Relaxed crystal structures

Hf2Ti3N4 (P-3m1), relaxed in r2SCAN:
{"group": "P-3m1", "cell": {"a": 3.096, "c": 12.427}, "sites": [["Hf", "2d", "1/3", "2/3", 0.2047], ["Ti", "1a", 0, 0, 0], ["Ti", "2d", "1/3", "2/3", 0.5946], ["N", "2c", 0, 0, 0.3108], ["N", "2d", "1/3", "2/3", 0.9022]]}
